Relaxed structures from a DFT study of Ti on Si's site at the Si core of the basal 30° Shockley partial in SiC (P63mc)

They can include metastable forms and reference structures, such as a clean host or a free molecule. Learned potentials proposed many of the starting structures, and made any amorphous part.

The defect in the dipole's cell (C448Si447Ti), relaxed in r2SCAN:
896
Lattice="19.1785 -20.1684 -0.681 18.2296 20.1684 0.7312 0 0 12.3107" pbc="T T T"
Si 11.867 0.265 0.045
Si 20.807 -2.198 0.127
C 15.392 -0.33 0.085
C 17.271 -17.957 0.193
Si 20.835 -17.332 0.197
C 20.887 -15.442 0.25
C 20.894 -5.351 0.241
Si 19.102 -4.728 0.227
C 19.044 -2.833 0.156
C 24.31 -2.826 0.159
Si 15.488 -2.219 0.191
C 15.552 -15.435 0.285
Si 19.113 -14.809 0.26
C 19.141 -12.913 0.291
C 24.501 -12.926 0.316
Si 15.584 -12.289 0.324
Si 20.925 -12.289 0.292
C 15.592 -10.404 0.324
C 20.932 -10.398 0.303
Si 17.368 -9.772 0.302
Si 22.713 -9.762 0.325
C 17.361 -7.879 0.284
C 22.705 -7.861 0.319
Si 15.581 -7.261 0.298
Si 20.917 -7.243 0.284
C 15.561 -5.376 0.27
Si 13.78 -4.756 0.31
Si 24.45 -4.697 0.276
C 13.739 -2.863 0.274
Si 10.249 -2.318 0.336
Ti 26.22 -2.17 0.279
C 13.805 -12.904 0.362
C 10.257 -10.391 0.425
C 26.288 -10.402 0.388
Si 12.036 -9.775 0.374
C 12.033 -7.893 0.355
Si 10.253 -7.286 0.416
Si 26.285 -7.202 0.401
C 10.249 -5.414 0.42
C 26.282 -5.272 0.375
Si 28.07 -9.767 0.455
C 28.067 -7.853 0.484
Si 8.479 -4.785 0.495
C 8.486 -2.907 0.535
C 31.682 -5.354 0.603
Si 29.905 -4.704 0.556
C 29.959 -2.807 0.622
Si 8.667 0.248 0.592
C 3.221 -2.845 0.667
Si 4.999 -2.221 0.651
Si 31.767 -2.195 0.699
C 5.074 -0.327 0.75
C 31.885 -0.299 0.841
Si 3.326 0.313 0.779
Si 35.424 0.321 0.84
Si 30.145 0.34 0.915
C 3.425 2.203 0.875
Si 7.05 2.788 0.939
C 8.847 2.115 0.989
C 30.203 2.239 1.025
Si 33.74 2.845 0.962
C 7.09 4.686 0.997
Si 5.303 5.339 0.966
Si 7.112 7.861 1.043
Si 28.481 2.97 1.138
Si 10.697 5.297 1.123
Si 32.017 5.374 1.068
C 10.69 7.212 1.126
C 28.49 4.826 1.16
Si 26.709 5.419 1.235
C 26.708 7.297 1.228
Si 12.473 7.852 1.207
Si 28.488 7.904 1.169
C 12.467 9.752 1.218
Si 24.927 10.399 1.226
C 24.929 12.28 1.222
C 24.994 2.256 1.309
C 12.497 4.684 1.259
C 23.181 4.754 1.317
Si 16.076 5.35 1.327
Si 21.403 5.373 1.339
C 16.052 7.246 1.284
C 21.383 7.265 1.307
Si 17.828 7.876 1.304
Si 23.154 7.897 1.281
C 17.819 9.765 1.293
C 23.15 9.776 1.264
Si 14.251 10.388 1.263
Si 19.598 10.399 1.292
C 14.258 12.289 1.285
C 19.606 12.292 1.3
Si 12.478 12.92 1.253
Si 17.83 12.914 1.31
Si 23.16 12.908 1.269
C 17.856 14.804 1.342
C 23.175 14.791 1.301
Si 16.086 15.437 1.343
Si 21.412 15.431 1.338
Si 25.061 0.353 1.415
C 14.339 2.19 1.421
C 19.703 2.217 1.423
Si 12.523 2.786 1.353
Si 17.915 2.837 1.424
Si 23.219 2.867 1.365
C 17.864 4.726 1.356
C 16.138 17.333 1.405
Si 17.927 17.963 1.42
C 23.331 -0.295 1.517
Si 19.802 0.322 1.53
C 18.005 19.859 1.498
C 18.055 -0.321 1.571
Si 14.449 0.298 1.598
C 19.932 -17.959 1.722
Si 18.167 -17.329 1.74
C 16.389 -2.846 1.73
C 21.708 -2.821 1.701
Si 18.145 -2.21 1.684
Si 23.476 -2.181 1.686
C 12.66 -0.352 1.693
C 18.216 -15.439 1.794
Si 16.446 -14.806 1.824
Si 21.792 -14.814 1.798
C 21.819 -12.915 1.829
Si 18.251 -12.29 1.834
C 18.259 -10.402 1.839
Si 20.038 -9.767 1.838
C 14.694 -7.881 1.846
C 20.029 -7.871 1.824
Si 18.246 -7.252 1.816
C 18.223 -5.364 1.779
C 23.577 -5.337 1.823
Si 16.439 -4.739 1.791
Si 21.776 -4.716 1.777
Si 12.826 -2.234 1.806
C 16.471 -12.913 1.854
Si 12.924 -12.276 1.912
Si 23.606 -12.293 1.852
C 12.927 -10.398 1.905
C 23.61 -10.395 1.87
Si 14.702 -9.772 1.866
Si 25.394 -9.759 1.917
C 25.388 -7.846 1.926
Si 12.913 -7.267 1.882
Si 23.595 -7.232 1.864
C 12.893 -5.38 1.866
Si 11.113 -4.758 1.942
Si 27.226 -4.672 1.945
C 11.066 -2.832 1.95
Si 9.364 -9.775 1.973
C 9.362 -7.899 1.96
Si 7.59 -7.276 2.021
Si 28.976 -7.235 2.042
C 7.598 -5.401 2.044
C 27.329 -2.791 1.954
C 28.999 -5.34 2.064
Si 5.839 -4.75 2.105
Si 7.665 -2.259 2.117
Si 32.589 -4.725 2.167
C 5.876 -2.856 2.164
C 32.643 -2.827 2.238
Si 2.35 -2.208 2.218
Si 29.096 -2.18 2.191
C 7.826 -0.367 2.195
Si 34.44 -2.202 2.272
C 2.421 -0.313 2.295
Si 0.669 0.319 2.318
Si 6.025 0.287 2.278
Si 27.639 0.542 2.337
C 34.525 -0.307 2.369
Si 32.766 0.328 2.406
C 6.125 2.175 2.446
Si 4.344 2.821 2.431
C 29.279 -0.3 2.46
C 32.847 2.219 2.497
C 4.394 4.714 2.489
Si 9.78 2.727 2.62
Si 31.093 2.86 2.565
C 9.791 4.646 2.626
C 31.125 4.749 2.613
Si 8 5.31 2.561
C 8.008 7.222 2.587
C 27.62 2.362 2.699
Si 29.37 5.418 2.691
C 29.377 7.295 2.7
Si 9.793 7.849 2.655
C 9.788 9.755 2.683
Si 11.573 10.388 2.749
Si 25.852 2.916 2.817
C 25.828 4.79 2.792
Si 13.395 5.329 2.799
Si 24.054 5.396 2.839
C 13.375 7.23 2.761
C 18.721 7.255 2.849
C 24.043 7.281 2.817
Si 15.155 7.865 2.811
Si 20.494 7.884 2.844
Si 25.818 7.903 2.773
C 15.145 9.758 2.808
C 20.486 9.77 2.829
C 25.815 9.777 2.756
Si 16.927 10.393 2.83
Si 22.263 10.402 2.808
C 11.578 12.292 2.777
C 16.935 12.29 2.844
C 22.269 12.29 2.81
Si 15.157 12.913 2.834
Si 20.497 12.915 2.839
C 11.606 2.136 2.896
C 22.353 2.23 2.924
Si 15.237 2.824 2.948
Si 20.574 2.848 2.948
C 15.19 4.713 2.866
C 20.526 4.737 2.89
Si 18.744 5.361 2.888
C 15.185 14.806 2.867
C 20.519 14.801 2.871
Si 18.752 15.435 2.89
C 18.798 17.329 2.949
C 26.057 -0.265 2.966
Si 22.439 0.336 3.039
C 17.035 2.206 2.972
C 15.4 -0.334 3.129
C 20.693 -0.31 3.089
Si 17.146 0.311 3.085
C 19.041 -2.834 3.239
Si 20.802 -2.197 3.215
C 17.271 -17.957 3.27
Si 20.837 -17.333 3.272
C 20.888 -15.442 3.327
Si 19.114 -14.809 3.337
C 15.561 -5.376 3.345
C 20.892 -5.354 3.322
Si 19.1 -4.729 3.308
C 13.74 -2.867 3.331
C 24.458 -2.792 3.252
Si 15.488 -2.222 3.256
Si 26.264 -2.135 3.307
Si 11.79 0.255 3.294
C 15.553 -15.435 3.362
C 13.806 -12.904 3.44
C 19.141 -12.914 3.368
C 24.499 -12.923 3.393
Si 15.585 -12.289 3.4
Si 20.925 -12.29 3.369
C 15.592 -10.404 3.399
C 20.931 -10.398 3.381
Si 17.368 -9.772 3.379
Si 22.713 -9.764 3.403
C 12.033 -7.893 3.432
C 17.361 -7.88 3.36
C 22.704 -7.863 3.398
Si 15.582 -7.261 3.375
Si 20.916 -7.245 3.363
Si 13.781 -4.758 3.383
Si 24.483 -4.696 3.355
C 10.256 -10.39 3.503
C 26.288 -10.403 3.465
Si 12.036 -9.775 3.45
Si 28.072 -9.771 3.533
Si 10.253 -7.287 3.484
Si 26.287 -7.218 3.479
C 10.247 -5.416 3.491
C 26.286 -5.314 3.451
C 28.07 -7.86 3.561
Si 8.476 -4.791 3.584
Si 29.91 -4.706 3.641
C 8.473 -2.917 3.646
Si 10.227 -2.317 3.597
C 31.684 -5.356 3.684
C 3.222 -2.844 3.739
C 29.976 -2.811 3.729
Si 5.001 -2.221 3.72
Si 31.769 -2.19 3.793
C 5.083 -0.326 3.793
Si 3.33 0.312 3.836
Si 8.593 0.263 3.841
C 31.867 -0.294 3.938
Si 35.426 0.321 3.919
C 3.428 2.202 3.949
Si 30.107 0.351 4.008
Si 7.036 2.803 4.024
Si 33.741 2.846 4.039
Si 5.299 5.344 4.044
C 8.812 2.139 4.086
C 30.206 2.239 4.109
C 7.082 4.696 4.077
Si 32.019 5.374 4.145
Si 7.111 7.861 4.12
C 10.216 -0.507 4.159
Si 28.475 2.925 4.223
C 28.486 4.801 4.24
Si 10.699 5.297 4.197
C 10.691 7.212 4.202
Si 28.487 7.906 4.247
C 12.502 4.688 4.33
Si 26.712 5.414 4.313
C 26.71 7.294 4.305
Si 12.474 7.851 4.285
C 12.467 9.751 4.297
C 23.15 9.776 4.341
Si 14.251 10.388 4.341
Si 24.927 10.4 4.302
C 24.93 12.282 4.298
Si 12.479 12.918 4.331
Si 23.16 12.909 4.344
C 24.999 2.256 4.379
Si 12.536 2.796 4.425
Si 23.223 2.864 4.439
C 17.863 4.725 4.434
C 23.182 4.753 4.394
Si 16.075 5.348 4.405
Si 21.404 5.373 4.416
C 16.052 7.245 4.362
C 21.384 7.265 4.384
Si 17.828 7.875 4.381
Si 23.154 7.897 4.358
C 17.819 9.764 4.37
Si 19.598 10.398 4.37
C 14.258 12.288 4.363
C 19.606 12.292 4.378
Si 17.83 12.914 4.388
C 17.857 14.804 4.42
C 23.176 14.792 4.374
Si 16.086 15.437 4.421
Si 21.412 15.431 4.413
Si 25.112 0.362 4.482
C 14.355 2.191 4.492
C 19.7 2.216 4.502
Si 17.912 2.836 4.502
C 16.139 17.332 4.484
Si 17.927 17.963 4.499
C 23.361 -0.291 4.576
Si 19.791 0.321 4.61
C 18.006 19.859 4.577
C 12.845 -0.367 4.749
C 18.036 -0.319 4.652
Si 14.534 0.297 4.66
C 19.935 -17.96 4.799
Si 18.169 -17.33 4.818
C 16.378 -2.843 4.81
C 21.733 -2.82 4.765
Si 18.136 -2.209 4.763
Si 23.507 -2.177 4.754
C 18.216 -15.44 4.872
Si 16.446 -14.806 4.902
Si 21.789 -14.811 4.877
C 16.47 -12.912 4.932
C 21.817 -12.914 4.907
Si 18.251 -12.29 4.912
Si 23.605 -12.294 4.93
C 18.258 -10.402 4.917
C 23.609 -10.397 4.949
Si 14.707 -9.778 4.943
Si 20.037 -9.768 4.916
C 14.705 -7.894 4.923
C 20.028 -7.872 4.903
Si 18.244 -7.253 4.894
Si 23.597 -7.231 4.939
C 12.926 -5.419 4.943
C 18.219 -5.364 4.857
C 23.583 -5.336 4.894
Si 16.433 -4.738 4.87
Si 21.783 -4.717 4.85
C 27.205 -2.735 4.928
Si 12.871 -2.261 4.88
Si 12.924 -12.275 4.989
C 12.928 -10.397 4.982
Si 25.393 -9.762 4.996
C 9.365 -7.891 5.039
C 25.388 -7.851 5.005
Si 12.929 -7.287 4.959
Si 11.153 -4.838 5.016
Si 27.193 -4.662 4.996
C 11.165 -3.009 5.019
Si 9.366 -9.771 5.051
Si 7.588 -7.278 5.1
Si 28.968 -7.228 5.119
C 7.59 -5.405 5.125
C 28.979 -5.324 5.14
Si 5.829 -4.756 5.184
Si 32.591 -4.725 5.245
C 5.844 -2.87 5.244
Si 7.602 -2.251 5.199
Si 29.034 -2.152 5.24
C 32.653 -2.83 5.318
Si 2.357 -2.209 5.295
C 7.614 -0.357 5.296
Si 34.444 -2.202 5.352
C 2.44 -0.313 5.372
C 34.532 -0.306 5.445
Si 0.677 0.318 5.396
Si 5.929 0.304 5.369
C 29.167 -0.264 5.519
Si 32.778 0.331 5.476
C 6.101 2.189 5.526
Si 4.333 2.832 5.511
C 32.85 2.221 5.575
Si 31.097 2.863 5.64
C 4.388 4.721 5.567
Si 8.002 5.311 5.638
Si 9.799 2.741 5.687
C 9.796 4.653 5.703
C 31.127 4.751 5.689
C 8.008 7.222 5.665
Si 9.793 7.848 5.733
C 27.592 2.371 5.773
Si 29.372 5.42 5.759
C 13.374 7.228 5.841
C 29.377 7.296 5.774
Si 25.818 7.905 5.85
C 9.788 9.754 5.761
C 25.816 9.779 5.833
Si 11.571 10.391 5.827
C 10.243 -0.515 5.899
Si 25.837 2.927 5.89
C 15.188 4.713 5.947
C 25.822 4.797 5.87
Si 13.392 5.325 5.881
Si 24.051 5.4 5.917
C 18.721 7.255 5.926
C 24.042 7.284 5.895
Si 15.154 7.864 5.889
Si 20.494 7.884 5.921
C 15.145 9.757 5.886
C 20.487 9.77 5.906
Si 16.927 10.393 5.907
Si 22.263 10.403 5.885
C 11.573 12.298 5.855
C 16.935 12.289 5.922
C 22.27 12.292 5.888
Si 15.157 12.913 5.912
Si 20.498 12.915 5.917
C 15.186 14.805 5.945
C 20.521 14.802 5.949
C 25.948 -0.285 6.034
C 11.637 2.154 5.955
C 22.357 2.23 5.998
Si 15.233 2.823 6.029
Si 20.576 2.848 6.024
C 20.527 4.736 5.966
Si 18.745 5.361 5.964
Si 18.754 15.436 5.968
C 18.802 17.331 6.027
Si 22.454 0.335 6.104
Si 27.592 0.552 6.136
C 17.032 2.207 6.054
C 15.391 -0.33 6.24
C 20.703 -0.311 6.159
Si 11.867 0.265 6.201
Si 17.14 0.312 6.183
C 17.271 -17.957 6.349
C 19.048 -2.833 6.31
C 24.431 -2.8 6.337
Si 15.486 -2.219 6.346
Si 20.814 -2.199 6.283
Si 20.835 -17.332 6.352
C 15.553 -15.435 6.441
C 20.887 -15.442 6.405
Si 19.113 -14.809 6.416
C 19.141 -12.913 6.446
Si 20.925 -12.29 6.448
C 17.36 -7.88 6.439
Si 20.917 -7.244 6.439
C 15.56 -5.376 6.425
C 20.894 -5.353 6.396
Si 19.102 -4.729 6.382
Si 24.473 -4.696 6.435
C 13.738 -2.863 6.429
Si 26.208 -2.136 6.363
C 13.805 -12.904 6.518
C 24.501 -12.926 6.471
Si 15.584 -12.289 6.479
C 15.592 -10.404 6.479
C 20.931 -10.398 6.458
C 26.288 -10.404 6.544
Si 12.037 -9.775 6.529
Si 17.368 -9.772 6.457
Si 22.713 -9.763 6.48
C 12.033 -7.893 6.51
C 22.705 -7.861 6.474
Si 15.581 -7.261 6.453
C 26.281 -5.301 6.524
Si 13.78 -4.756 6.465
Si 10.249 -2.318 6.492
C 10.257 -10.391 6.58
Si 28.071 -9.769 6.61
C 28.068 -7.856 6.639
Si 10.253 -7.286 6.571
Si 26.285 -7.213 6.554
C 10.249 -5.414 6.576
Si 8.479 -4.785 6.65
Si 29.899 -4.699 6.71
C 8.486 -2.906 6.691
Si 8.667 0.248 6.747
C 31.677 -5.351 6.759
C 3.222 -2.845 6.823
C 29.946 -2.802 6.776
Si 4.999 -2.221 6.806
Si 31.761 -2.192 6.855
C 5.074 -0.327 6.905
Si 3.326 0.313 6.934
C 31.883 -0.297 6.997
Si 35.425 0.321 6.996
C 3.426 2.203 7.03
Si 30.144 0.343 7.069
C 8.847 2.115 7.145
Si 7.05 2.788 7.094
Si 33.741 2.845 7.118
Si 5.303 5.338 7.121
C 30.203 2.242 7.18
C 7.09 4.686 7.153
Si 32.017 5.374 7.223
Si 7.112 7.86 7.198
Si 28.48 2.972 7.292
C 28.49 4.827 7.314
Si 10.697 5.297 7.279
C 10.69 7.212 7.282
Si 28.488 7.905 7.324
C 12.496 4.684 7.414
Si 26.71 5.422 7.389
C 16.052 7.246 7.439
C 26.708 7.299 7.382
Si 12.473 7.853 7.363
Si 23.153 7.897 7.436
C 12.466 9.753 7.375
C 17.819 9.765 7.448
C 23.15 9.777 7.419
Si 14.25 10.389 7.419
Si 19.598 10.399 7.447
Si 24.927 10.399 7.381
C 14.256 12.29 7.441
C 24.929 12.28 7.377
Si 12.475 12.922 7.408
Si 23.16 12.908 7.424
C 24.995 2.256 7.459
Si 12.523 2.786 7.509
Si 23.22 2.867 7.518
C 17.864 4.727 7.511
C 23.181 4.754 7.471
Si 16.076 5.35 7.482
Si 21.403 5.374 7.494
C 21.383 7.265 7.462
Si 17.828 7.876 7.459
C 19.606 12.292 7.455
Si 17.83 12.914 7.465
C 17.857 14.804 7.498
C 23.175 14.791 7.456
Si 16.086 15.438 7.499
Si 21.412 15.431 7.493
Si 25.068 0.357 7.577
C 14.339 2.19 7.576
C 19.702 2.217 7.577
Si 17.915 2.838 7.578
C 16.141 17.333 7.562
Si 17.928 17.964 7.577
C 18.053 -0.321 7.725
C 23.337 -0.295 7.671
Si 19.8 0.322 7.682
C 18.006 19.859 7.653
C 21.723 -2.821 7.845
Si 18.143 -2.21 7.836
Si 23.494 -2.18 7.837
C 12.661 -0.352 7.848
Si 14.449 0.298 7.753
C 19.932 -17.959 7.877
Si 18.168 -17.329 7.896
C 18.216 -15.439 7.949
C 18.222 -5.365 7.933
Si 16.438 -4.739 7.945
Si 21.778 -4.717 7.928
C 16.388 -2.846 7.884
Si 16.446 -14.806 7.979
Si 21.792 -14.815 7.954
C 16.471 -12.913 8.009
C 21.818 -12.916 7.985
Si 18.251 -12.29 7.99
Si 23.606 -12.293 8.007
C 18.259 -10.402 7.995
C 23.609 -10.396 8.026
Si 14.702 -9.772 8.021
Si 20.038 -9.768 7.994
C 14.694 -7.881 8.001
C 20.029 -7.872 7.979
Si 12.913 -7.267 8.037
Si 18.246 -7.253 7.97
Si 23.596 -7.23 8.018
C 12.893 -5.38 8.021
C 23.579 -5.334 7.974
C 27.203 -2.716 7.977
Si 12.826 -2.234 7.961
Si 12.924 -12.276 8.067
C 12.927 -10.398 8.06
Si 9.364 -9.775 8.128
Si 25.393 -9.76 8.073
C 9.362 -7.899 8.116
C 25.387 -7.848 8.081
Si 11.113 -4.759 8.098
Si 27.19 -4.651 8.068
C 11.065 -2.832 8.105
Si 7.59 -7.276 8.176
Si 28.966 -7.223 8.196
C 7.598 -5.401 8.2
C 28.976 -5.316 8.216
Si 5.839 -4.75 8.261
Si 32.586 -4.723 8.322
C 5.877 -2.856 8.319
Si 7.665 -2.259 8.272
Si 29.052 -2.159 8.313
C 32.641 -2.826 8.391
Si 2.351 -2.208 8.373
Si 34.438 -2.201 8.427
C 7.826 -0.367 8.351
Si 6.026 0.288 8.433
C 2.421 -0.313 8.45
C 34.525 -0.306 8.524
Si 0.669 0.319 8.474
Si 27.633 0.553 8.497
C 29.272 -0.292 8.614
Si 32.766 0.329 8.561
C 6.125 2.175 8.601
Si 4.344 2.82 8.586
C 4.394 4.714 8.644
C 32.846 2.219 8.652
Si 31.093 2.861 8.721
Si 8 5.31 8.716
C 8.008 7.222 8.742
Si 9.78 2.728 8.775
C 9.791 4.646 8.782
C 31.125 4.75 8.768
Si 29.37 5.419 8.845
Si 9.793 7.85 8.81
C 9.788 9.756 8.839
C 27.617 2.372 8.855
C 25.827 4.798 8.944
C 13.375 7.231 8.917
C 29.376 7.296 8.855
Si 25.818 7.904 8.928
C 25.815 9.777 8.912
Si 11.57 10.393 8.904
C 11.571 12.301 8.932
Si 25.848 2.927 8.966
C 15.19 4.713 9.022
C 20.524 4.738 9.044
Si 13.395 5.329 8.955
Si 18.743 5.362 9.043
Si 24.053 5.4 8.994
C 18.72 7.256 9.004
C 24.042 7.284 8.972
Si 15.154 7.866 8.967
Si 20.493 7.885 8.999
C 15.145 9.759 8.964
C 20.486 9.771 8.984
Si 16.927 10.394 8.985
Si 22.263 10.403 8.963
C 16.934 12.291 8.999
C 22.269 12.291 8.966
Si 15.155 12.915 8.989
Si 20.497 12.915 8.995
C 15.182 14.807 9.022
C 20.519 14.801 9.027
Si 18.753 15.436 9.046
C 26.045 -0.239 9.13
C 11.606 2.135 9.051
C 17.035 2.206 9.127
C 22.349 2.234 9.075
Si 15.237 2.824 9.103
Si 20.571 2.85 9.101
C 18.8 17.33 9.105
C 20.689 -0.309 9.238
Si 17.146 0.311 9.24
Si 22.434 0.34 9.189
C 15.4 -0.334 9.284
C 17.271 -17.957 9.426
Si 20.837 -17.333 9.428
C 19.038 -2.834 9.387
C 24.438 -2.785 9.411
Si 15.488 -2.223 9.411
Si 20.798 -2.197 9.358
Si 26.224 -2.106 9.433
Si 11.79 0.254 9.449
C 15.553 -15.435 9.518
C 20.888 -15.442 9.483
Si 19.114 -14.809 9.493
C 19.141 -12.914 9.524
C 24.499 -12.923 9.548
Si 20.925 -12.29 9.525
C 20.931 -10.398 9.536
Si 17.368 -9.772 9.534
C 17.361 -7.88 9.515
Si 15.582 -7.261 9.53
Si 20.916 -7.244 9.517
C 15.561 -5.376 9.5
C 20.891 -5.354 9.473
Si 13.781 -4.758 9.538
Si 19.1 -4.728 9.46
Si 24.475 -4.688 9.511
C 13.74 -2.868 9.486
C 13.806 -12.904 9.595
Si 15.585 -12.289 9.556
C 15.592 -10.404 9.554
C 26.288 -10.402 9.621
Si 12.037 -9.775 9.606
Si 22.713 -9.764 9.558
C 12.033 -7.893 9.588
C 22.703 -7.864 9.551
Si 10.253 -7.287 9.64
Si 26.284 -7.211 9.629
C 10.248 -5.416 9.646
C 26.279 -5.299 9.596
C 10.256 -10.39 9.659
Si 28.071 -9.767 9.687
C 28.067 -7.854 9.716
Si 8.476 -4.791 9.739
C 31.676 -5.351 9.837
Si 29.898 -4.699 9.79
C 8.473 -2.917 9.801
Si 10.228 -2.317 9.752
C 3.223 -2.844 9.894
C 29.95 -2.802 9.859
Si 5.001 -2.221 9.876
Si 31.759 -2.187 9.937
C 5.084 -0.326 9.948
Si 3.33 0.312 9.991
Si 8.593 0.263 9.997
C 31.864 -0.293 10.092
Si 35.426 0.321 10.074
C 3.428 2.203 10.105
Si 30.105 0.352 10.161
C 8.812 2.139 10.241
Si 7.036 2.804 10.179
Si 33.741 2.846 10.195
C 7.082 4.696 10.232
Si 5.299 5.344 10.199
C 10.217 -0.507 10.315
C 30.205 2.24 10.263
Si 32.018 5.374 10.301
Si 7.111 7.862 10.276
Si 28.474 2.929 10.378
C 28.486 4.804 10.395
Si 10.699 5.298 10.353
C 10.69 7.212 10.358
Si 12.473 7.852 10.44
Si 28.487 7.906 10.403
C 24.987 2.285 10.523
C 12.502 4.688 10.485
C 23.177 4.761 10.548
Si 26.711 5.416 10.468
C 16.052 7.245 10.517
C 21.382 7.268 10.54
C 26.709 7.295 10.461
Si 17.827 7.876 10.537
Si 23.153 7.898 10.514
C 12.466 9.753 10.452
C 17.819 9.765 10.526
C 23.15 9.777 10.497
Si 14.25 10.389 10.497
Si 19.598 10.399 10.525
Si 24.927 10.4 10.458
C 14.255 12.29 10.518
C 19.605 12.292 10.533
C 24.93 12.282 10.454
Si 12.474 12.923 10.486
Si 17.83 12.915 10.543
Si 23.16 12.909 10.5
C 23.176 14.792 10.529
Si 25.09 0.401 10.618
C 14.355 2.191 10.648
Si 12.536 2.796 10.58
Si 23.216 2.876 10.59
C 17.862 4.725 10.59
Si 16.075 5.348 10.56
Si 21.401 5.377 10.571
C 17.856 14.804 10.575
Si 16.086 15.437 10.576
Si 21.412 15.431 10.569
C 16.139 17.333 10.638
C 23.347 -0.281 10.725
C 19.7 2.217 10.657
Si 17.912 2.836 10.657
Si 17.927 17.964 10.653
C 18.006 19.859 10.732
C 18.036 -0.32 10.806
Si 14.534 0.297 10.815
Si 19.791 0.321 10.763
C 21.707 -2.816 10.908
Si 18.137 -2.209 10.916
Si 23.475 -2.168 10.898
C 12.845 -0.367 10.905
C 19.935 -17.96 10.954
Si 18.168 -17.33 10.973
C 18.216 -15.44 11.027
Si 21.789 -14.81 11.032
Si 18.244 -7.252 11.049
C 18.22 -5.364 11.012
C 23.576 -5.34 11.043
Si 16.434 -4.738 11.024
Si 21.777 -4.713 11.003
C 16.378 -2.843 10.964
C 27.238 -2.748 10.993
Si 12.872 -2.261 11.035
Si 16.446 -14.806 11.057
C 16.47 -12.912 11.087
C 21.817 -12.913 11.063
Si 12.924 -12.275 11.144
Si 18.251 -12.29 11.068
Si 23.606 -12.292 11.086
C 12.928 -10.397 11.138
C 18.259 -10.402 11.073
C 23.61 -10.395 11.104
Si 14.707 -9.778 11.099
Si 20.038 -9.768 11.072
C 14.705 -7.894 11.079
C 20.028 -7.871 11.058
Si 12.93 -7.287 11.115
Si 23.595 -7.232 11.092
C 12.927 -5.419 11.098
Si 27.193 -4.658 11.137
Si 9.366 -9.771 11.206
Si 25.394 -9.757 11.151
C 9.365 -7.891 11.194
C 25.389 -7.842 11.16
Si 11.153 -4.838 11.172
C 11.166 -3.009 11.175
Si 7.589 -7.278 11.255
Si 28.967 -7.225 11.274
C 7.59 -5.405 11.28
C 28.977 -5.321 11.295
Si 5.83 -4.756 11.339
Si 32.589 -4.725 11.398
C 5.844 -2.87 11.399
Si 7.602 -2.251 11.354
Si 29.044 -2.149 11.396
C 32.646 -2.829 11.466
Si 2.357 -2.209 11.451
Si 34.441 -2.202 11.503
C 7.614 -0.357 11.451
C 2.44 -0.313 11.527
Si 5.929 0.304 11.525
C 34.531 -0.307 11.599
Si 0.677 0.318 11.551
Si 32.777 0.33 11.63
C 29.166 -0.263 11.673
C 6.101 2.189 11.681
C 32.85 2.22 11.729
Si 4.333 2.832 11.666
C 4.388 4.721 11.722
Si 9.799 2.741 11.843
Si 31.097 2.862 11.795
C 31.126 4.75 11.845
Si 8.002 5.311 11.793
C 8.008 7.223 11.82
C 27.592 2.378 11.928
C 9.796 4.653 11.858
Si 29.371 5.42 11.915
C 29.377 7.296 11.93
Si 9.793 7.85 11.888
C 9.787 9.756 11.916
Si 25.833 2.928 12.043
C 25.82 4.798 12.026
Si 13.392 5.326 12.036
C 13.374 7.228 11.995
Si 15.154 7.865 12.044
Si 25.818 7.904 12.006
C 15.145 9.758 12.041
C 25.816 9.779 11.989
Si 11.57 10.392 11.982
Si 22.263 10.403 12.041
C 11.571 12.3 12.01
C 22.27 12.292 12.043
C 10.243 -0.515 12.054
C 25.915 -0.213 12.144
C 11.637 2.155 12.11
C 15.188 4.713 12.103
C 20.526 4.737 12.122
Si 18.744 5.361 12.12
Si 24.05 5.402 12.072
C 18.721 7.256 12.082
C 24.042 7.285 12.05
Si 20.493 7.885 12.077
C 20.487 9.771 12.062
Si 16.927 10.393 12.062
C 16.935 12.29 12.077
Si 15.156 12.914 12.067
Si 20.498 12.915 12.072
C 15.184 14.806 12.099
C 20.521 14.802 12.104
Si 18.753 15.436 12.123
C 17.033 2.206 12.21
C 22.357 2.234 12.154
Si 15.234 2.823 12.184
Si 20.575 2.849 12.179
C 18.802 17.331 12.182
C 20.7 -0.309 12.315
Si 17.142 0.312 12.338
Si 22.448 0.339 12.257
Si 27.583 0.556 12.282
